Relaxed surfaces of MoWSe4 (P-6m2)

Miller indices refer to the conventional cell with roughly a = 3.2 Å, c = 12.6 Å. A slab's termination, or an adsorbate's site, needn't be the most stable one. Unless it was free, the lattice is the bulk crystal's, which may come from another functional.

A (0001) slab (1 Mo, 4 Se and 1 W atoms), relaxed in r2SCAN+rVV10 with the first 2 atoms held:
6
Lattice="3.3025 0 0 -1.6512 2.86 0 0 0 24.6237" pbc="T T F"
Se 1.651 0.953 10.687
Se 0 1.907 13.924
Se 1.651 0.953 7.37
Mo 0 1.907 9.028
W 1.651 0.953 15.589
Se 0 1.907 17.253

A (11-28) slab (20 Mo, 80 Se and 20 W atoms), relaxed in r2SCAN+rVV10:
120
Lattice="11.4401 0 0 0 18.6192 0 0 0 26.4114" pbc="T T F"
Se 4.018 0.692 6.862
Se 1.685 10.021 6.858
Se 9.67 0.339 7.241
Se 7.49 9.635 7.249
Se 4.768 6.916 7.308
Se 0.949 16.211 7.309
Se 10.539 7.656 7.491
Se 6.606 16.977 7.476
W 3.553 8.965 7.806
Mo 2.138 18.267 7.795
Se 1.958 5.743 8.483
Se 7.652 5.834 8.459
Se 3.761 15.065 8.463
Se 9.51 15.146 8.462
W 1.44 8.111 8.64
W 6.604 8.104 8.638
Mo 4.257 17.436 8.611
Mo 10.54 17.423 8.616
Se 10.551 9.269 9.192
Se 6.591 18.581 9.168
Se 4.819 4.57 9.715
Se 10.505 4.658 9.663
Se 0.911 13.88 9.719
Se 6.666 13.976 9.661
Mo 7.665 16.273 9.741
W 3.856 6.889 9.799
W 9.493 6.952 9.764
Mo 1.869 16.198 9.787
Se 0.95 0.05 9.86
Se 4.766 9.375 9.865
Mo 4.76 15.136 10.84
Se 1.921 3.462 10.86
Se 7.668 3.465 10.858
W 0.971 5.817 10.858
W 6.696 5.812 10.861
Se 7.647 8.213 10.908
Se 3.81 12.782 10.859
Se 9.499 12.774 10.861
Mo 10.472 15.113 10.861
Se 9.516 17.512 10.89
Se 1.975 8.177 10.997
Se 3.744 17.497 10.97
Se 4.803 2.278 12.021
Se 10.506 2.284 12.021
W 3.849 4.614 12.047
W 9.58 4.64 12.031
Se 10.514 6.999 12.048
Se 0.924 11.59 12.026
Se 6.659 11.598 12.028
Mo 1.879 13.921 12.046
Mo 7.59 13.948 12.029
Se 6.656 16.306 12.028
Se 4.821 6.936 12.115
Se 0.908 16.238 12.101
Se 1.922 1.118 13.202
Se 7.663 1.11 13.199
W 0.968 3.452 13.206
W 6.71 3.452 13.206
Se 1.922 5.786 13.21
Se 7.663 5.795 13.212
Se 3.809 10.427 13.221
Se 9.505 10.423 13.206
Mo 4.759 12.762 13.206
Mo 10.457 12.762 13.206
Se 3.809 15.097 13.19
Se 9.505 15.1 13.205
Se 0.908 9.286 14.311
Se 4.821 18.587 14.296
W 3.849 2.29 14.364
W 9.58 2.264 14.381
Se 4.803 4.626 14.39
Se 10.506 4.62 14.391
Se 6.656 9.217 14.384
Mo 1.879 11.602 14.366
Mo 7.59 11.575 14.382
Se 0.924 13.934 14.385
Se 6.659 13.925 14.384
Se 10.514 18.524 14.363
Se 3.744 8.027 15.442
Se 1.975 17.346 15.414
Se 9.516 8.011 15.521
Se 7.647 17.31 15.503
W 0.971 1.087 15.553
W 6.696 1.093 15.55
Se 1.921 3.442 15.551
Se 7.668 3.439 15.554
Mo 4.76 10.388 15.572
Mo 10.472 10.41 15.55
Se 3.81 12.741 15.552
Se 9.499 12.75 15.55
Se 4.766 16.149 16.546
W 3.856 0.015 16.613
Se 0.95 6.854 16.552
Mo 1.869 9.326 16.624
W 9.493 18.572 16.648
Se 10.505 2.246 16.749
Se 4.819 2.334 16.696
Mo 7.665 9.251 16.67
Se 0.911 11.643 16.692
Se 6.666 11.548 16.751
Se 6.591 6.942 17.244
Se 10.551 16.255 17.219
Mo 4.257 8.087 17.801
Mo 10.54 8.101 17.796
W 1.44 17.413 17.771
W 6.604 17.419 17.773
Se 1.958 1.161 17.928
Se 9.51 10.378 17.95
Se 3.761 10.458 17.948
Se 7.652 1.07 17.952
Mo 2.138 7.257 18.616
W 3.553 16.558 18.605
Se 6.606 8.546 18.935
Se 10.539 17.867 18.921
Se 0.949 9.313 19.102
Se 4.768 18.607 19.103
Se 9.67 6.565 19.171
Se 7.49 15.889 19.163
Se 4.018 6.212 19.549
Se 1.685 15.503 19.553

A (10-15) slab (6 Mo, 24 Se and 6 W atoms), relaxed in r2SCAN+rVV10 with the first 12 atoms held:
36
Lattice="3.3025 0 0 1.6512 19.4079 0 0 0 25.2452" pbc="T T F"
Se 3.302 2.131 11.237
W 1.651 14.01 11.492
Se 1.651 11.479 11.555
Se 1.651 6.48 11.747
Mo 1.651 3.954 11.815
Se 3.302 15.837 12.074
Se 1.651 0.023 13.171
W 3.302 11.902 13.426
Se 3.302 9.372 13.489
Mo 3.302 1.847 13.748
Se 3.302 4.373 13.681
Se 1.651 13.73 14.008
Se 3.302 18.95 6.208
Se 1.651 9.941 6.636
Se 3.302 6.426 7.315
Se 1.651 15.656 7.612
W 1.651 18.034 7.752
Mo 1.651 8.168 8.054
Se 1.651 4.254 9.299
Se 3.302 13.578 9.622
W 3.302 16.118 9.563
Mo 3.302 6.072 9.886
Se 3.302 8.664 9.863
Se 1.651 17.985 10.178
Se 1.651 17.261 15.019
Se 1.651 7.191 15.377
W 1.651 9.794 15.357
Se 1.651 2.257 15.624
Mo 3.302 19.14 15.685
Se 3.302 11.621 15.945
W 3.302 7.755 17.172
Mo 1.651 17.093 17.378
Se 3.302 0.113 17.606
Se 1.651 9.482 17.943
Se 3.302 15.374 17.888
Se 3.302 6.028 18.628

A (10-13) slab (10 Mo, 40 Se and 10 W atoms), relaxed in r2SCAN+rVV10 with the first 22 atoms held:
60
Lattice="6.6049 0 0 1.6512 15.6778 0 0 0 26.7085" pbc="T T F"
W 1.651 2.882 11.473
W 4.954 2.882 11.473
Se 3.302 4.797 11.586
Se 6.605 4.797 11.586
Se 3.302 8.551 11.762
Se 6.605 8.551 11.762
Mo 1.651 10.46 11.872
Mo 4.954 10.46 11.872
Se 1.651 0.446 12.157
Se 4.954 0.446 12.157
Se 3.302 11.327 13.577
Se 6.605 11.327 13.577
W 3.302 1.317 13.866
W 6.605 1.317 13.866
Se 1.651 3.232 13.979
Se 4.954 3.232 13.979
Se 1.651 6.986 14.156
Se 4.954 6.986 14.156
Mo 3.302 8.895 14.265
Mo 6.605 8.895 14.265
Se 1.651 14.558 14.551
Se 4.954 14.558 14.551
Se 1.651 3.62 7.404
Se 4.954 5.495 7.75
Se 3.66 13.364 7.698
Se 6.248 13.364 7.697
W 3.265 4.422 9.13
W 6.643 4.423 9.13
Se 1.651 6.334 9.206
Se 4.954 10.073 9.289
Se 1.652 10.194 9.316
Mo 3.42 11.997 9.571
Mo 6.488 11.997 9.57
Se 3.313 2.003 9.743
Se 6.595 2.003 9.743
Se 1.651 12.921 11.131
Se 4.955 12.978 11.233
Se 1.652 9.719 15.995
Se 4.953 9.762 15.975
W 3.302 15.402 16.295
W 6.605 15.388 16.284
Se 3.329 1.639 16.372
Se 6.578 1.639 16.372
Se 3.335 5.331 16.501
Se 6.573 5.331 16.501
Mo 4.953 7.331 16.641
Mo 1.652 7.282 16.674
Se 3.301 12.915 16.741
Se 6.605 12.922 17.123
Se 3.309 8.168 18.45
Se 6.599 8.167 18.449
W 1.901 13.95 18.502
W 4.704 13.95 18.501
Se 1.651 0.306 18.756
Mo 3.596 5.812 18.839
Mo 6.311 5.812 18.839
Se 6.605 15.624 18.884
Se 1.651 4.461 19.623
Se 3.303 12.802 20.178
Se 4.954 4.851 20.614
